Relaxed structures: P63/mmc Ru(0001) on P4/mmm PdHg(101)

15 cells of Ru(0001) on 6 of PdHg(101), with [11-20] along [1-2-1]; the film is strained by −2.8% and −4.2% in the plane and +1.7% along its normal. The learned potential PET-MAD placed the film on the substrate, for up to three pairs of terminations. DFT then relaxed up to 6 Å on each side of the interface, with the rest of the substrate held and the rest of the film rigid, and the same atoms of each slab alone.

The interface (Hg30Pd30Ru90), relaxed in r2SCAN+rVV10:
150
Lattice="6.0598 4.8528 0 -6.0598 9.7056 0 0 0 35.84" pbc="T T F"
Hg -1.522 4.413 6.529
Hg 1.507 4.413 6.529
Hg 4.537 4.413 6.529
Hg -4.552 9.266 6.529
Hg -1.523 9.266 6.529
Hg 1.507 9.266 6.529
Pd -0.007 2.018 6.803
Pd -3.037 6.87 6.803
Pd -0.007 6.87 6.803
Pd 3.023 6.87 6.803
Pd -3.037 11.723 6.803
Pd -0.007 11.723 6.803
Pd -0.001 3.997 9.045
Pd 3.029 3.997 9.045
Pd -3.031 8.85 9.045
Pd -0.001 8.85 9.045
Pd 3.029 8.85 9.045
Pd -0.001 13.703 9.045
Hg 1.511 1.539 9.063
Hg -1.519 6.392 9.063
Hg 1.511 6.392 9.063
Hg 4.54 6.392 9.063
Hg -1.519 11.245 9.063
Hg 1.511 11.245 9.063
Pd 0 1.069 11.393
Hg -1.515 3.496 11.393
Hg 1.515 3.496 11.393
Pd -3.03 5.922 11.393
Pd 0 5.922 11.393
Pd 3.03 5.922 11.393
Hg -4.545 8.349 11.393
Hg -1.515 8.349 11.393
Hg 1.515 8.349 11.393
Pd -3.03 10.775 11.393
Pd 0 10.775 11.393
Hg -1.515 13.201 11.393
Pd -0.001 3.084 13.716
Pd 3.041 3.07 13.725
Pd -3.018 7.904 13.705
Pd -0.022 7.916 13.695
Pd 3.045 7.935 13.694
Pd 0.001 12.781 13.712
Hg -1.511 5.495 13.817
Hg 1.538 5.499 13.776
Hg 4.552 5.522 13.77
Hg -4.539 10.363 13.763
Hg -1.51 10.359 13.768
Hg 1.492 10.358 13.785
Hg 1.52 7.602 15.999
Pd 0.005 0.228 16.111
Hg -1.52 2.829 16.114
Hg 1.491 2.75 16.08
Hg -1.51 7.528 16.105
Hg -4.475 7.646 16.072
Pd -3.009 10.106 16.138
Hg -1.485 12.444 16.103
Pd 0.112 5.117 16.184
Pd -3.144 5.191 16.189
Pd 3.141 5.182 16.194
Pd -0.08 9.948 16.209
Ru 0.349 0.765 18.645
Ru 2.385 2.348 18.625
Ru -0.071 3.346 18.584
Ru 4.369 4.03 18.594
Ru -2.496 4.313 18.627
Ru 1.928 4.954 18.592
Ru -0.483 5.95 18.625
Ru 3.954 6.54 18.601
Ru -2.898 6.883 18.571
Ru -0.869 8.535 18.621
Ru 1.174 10.138 18.59
Ru -1.292 11.075 18.584
Ru 0.709 12.735 18.636
Ru 1.546 7.543 18.677
Ru -3.325 9.467 18.652
Ru 0.871 2.178 20.707
Ru -1.554 3.126 20.713
Ru 2.885 3.782 20.696
Ru 0.449 4.749 20.708
Ru 4.905 5.401 20.704
Ru -1.968 5.722 20.698
Ru 2.479 6.357 20.708
Ru 0.053 7.344 20.72
Ru -2.365 8.304 20.713
Ru 2.082 8.962 20.715
Ru -4.798 9.277 20.72
Ru -0.346 9.933 20.712
Ru -2.766 10.888 20.71
Ru 1.671 11.547 20.696
Ru -0.762 12.507 20.71
Ru 0.335 0.754 22.872
Ru 2.356 2.366 22.869
Ru -0.07 3.335 22.87
Ru 4.375 3.984 22.866
Ru -2.491 4.306 22.873
Ru 1.949 4.955 22.867
Ru -0.474 5.928 22.872
Ru 3.967 6.574 22.863
Ru -2.899 6.896 22.859
Ru 1.548 7.543 22.879
Ru -0.877 8.516 22.874
Ru -3.302 9.485 22.876
Ru 1.142 10.133 22.87
Ru -1.282 11.104 22.871
Ru 0.736 12.718 22.874
Ru 0.864 2.164 25.058
Ru -1.56 3.134 25.058
Ru 2.884 3.781 25.058
Ru 0.46 4.752 25.058
Ru 4.904 5.399 25.058
Ru -1.964 5.722 25.058
Ru 2.48 6.37 25.058
Ru 0.056 7.34 25.058
Ru -2.368 8.311 25.058
Ru 2.076 8.958 25.058
Ru -4.792 9.281 25.058
Ru -0.348 9.928 25.058
Ru -2.772 10.899 25.058
Ru 1.672 11.546 25.058
Ru -0.752 12.516 25.058
Ru 0.331 0.758 27.231
Ru 2.35 2.376 27.231
Ru -0.073 3.346 27.231
Ru 4.37 3.994 27.231
Ru -2.497 4.317 27.231
Ru 1.946 4.964 27.231
Ru -0.477 5.935 27.231
Ru 3.966 6.582 27.231
Ru -2.901 6.905 27.231
Ru 1.542 7.552 27.231
Ru -0.881 8.523 27.231
Ru -3.305 9.493 27.231
Ru 1.139 10.14 27.231
Ru -1.286 11.111 27.231
Ru 0.735 12.729 27.231
Ru 0.863 2.166 29.333
Ru -1.561 3.137 29.333
Ru 2.883 3.784 29.333
Ru 0.459 4.754 29.333
Ru 4.902 5.401 29.333
Ru -1.965 5.725 29.333
Ru 2.479 6.372 29.333
Ru 0.055 7.343 29.333
Ru -2.369 8.313 29.333
Ru 2.075 8.96 29.333
Ru -4.793 9.284 29.333
Ru -0.349 9.931 29.333
Ru -2.773 10.901 29.333
Ru 1.671 11.548 29.333
Ru -0.753 12.519 29.333

The strained slab of P63/mmc Ru(0001) alone (Ru90), relaxed in r2SCAN+rVV10:
90
Lattice="6.0598 4.8528 0 -6.0598 9.7056 0 0 0 24" pbc="T T F"
Ru 0.341 0.763 6.638
Ru 2.361 2.381 6.638
Ru -0.063 3.352 6.638
Ru 4.381 3.998 6.638
Ru -2.487 4.322 6.638
Ru 1.957 4.969 6.638
Ru -0.467 5.94 6.638
Ru 3.977 6.587 6.638
Ru -2.891 6.91 6.638
Ru 1.553 7.557 6.638
Ru -0.871 8.528 6.638
Ru -3.295 9.498 6.638
Ru 1.149 10.145 6.638
Ru -1.275 11.116 6.638
Ru 0.745 12.734 6.638
Ru 0.867 2.175 8.735
Ru -1.557 3.145 8.735
Ru 2.887 3.792 8.735
Ru 0.463 4.763 8.735
Ru 4.907 5.41 8.735
Ru -1.961 5.734 8.735
Ru 2.483 6.381 8.735
Ru 0.059 7.351 8.735
Ru -2.365 8.322 8.735
Ru 2.079 8.969 8.735
Ru -4.789 9.292 8.735
Ru -0.345 9.939 8.735
Ru -2.769 10.91 8.735
Ru 1.675 11.557 8.735
Ru -0.749 12.527 8.735
Ru 0.339 0.767 10.896
Ru 2.358 2.385 10.896
Ru -0.065 3.355 10.896
Ru 4.378 4.002 10.896
Ru -2.489 4.326 10.896
Ru 1.954 4.973 10.896
Ru -0.469 5.943 10.896
Ru 3.974 6.59 10.896
Ru -2.893 6.914 10.896
Ru 1.551 7.561 10.896
Ru -0.873 8.532 10.896
Ru -3.297 9.502 10.896
Ru 1.147 10.149 10.896
Ru -1.277 11.12 10.896
Ru 0.743 12.737 10.896
Ru 0.87 2.172 13.078
Ru -1.554 3.142 13.078
Ru 2.89 3.789 13.078
Ru 0.466 4.76 13.078
Ru 4.91 5.407 13.078
Ru -1.958 5.731 13.078
Ru 2.486 6.378 13.078
Ru 0.062 7.348 13.078
Ru -2.362 8.319 13.078
Ru 2.082 8.966 13.078
Ru -4.785 9.289 13.078
Ru -0.342 9.936 13.078
Ru -2.766 10.907 13.078
Ru 1.678 11.554 13.078
Ru -0.746 12.525 13.078
Ru 0.337 0.766 15.252
Ru 2.357 2.384 15.252
Ru -0.067 3.355 15.252
Ru 4.377 4.002 15.252
Ru -2.491 4.325 15.252
Ru 1.953 4.972 15.252
Ru -0.471 5.943 15.252
Ru 3.973 6.59 15.252
Ru -2.895 6.913 15.252
Ru 1.549 7.56 15.252
Ru -0.875 8.531 15.252
Ru -3.299 9.502 15.252
Ru 1.145 10.149 15.252
Ru -1.279 11.119 15.252
Ru 0.741 12.737 15.252
Ru 0.869 2.174 17.354
Ru -1.555 3.145 17.354
Ru 2.889 3.792 17.354
Ru 0.465 4.763 17.354
Ru 4.909 5.41 17.354
Ru -1.959 5.733 17.354
Ru 2.485 6.38 17.354
Ru 0.061 7.351 17.354
Ru -2.363 8.321 17.354
Ru 2.081 8.968 17.354
Ru -4.787 9.292 17.354
Ru -0.343 9.939 17.354
Ru -2.767 10.909 17.354
Ru 1.677 11.556 17.354
Ru -0.747 12.527 17.354
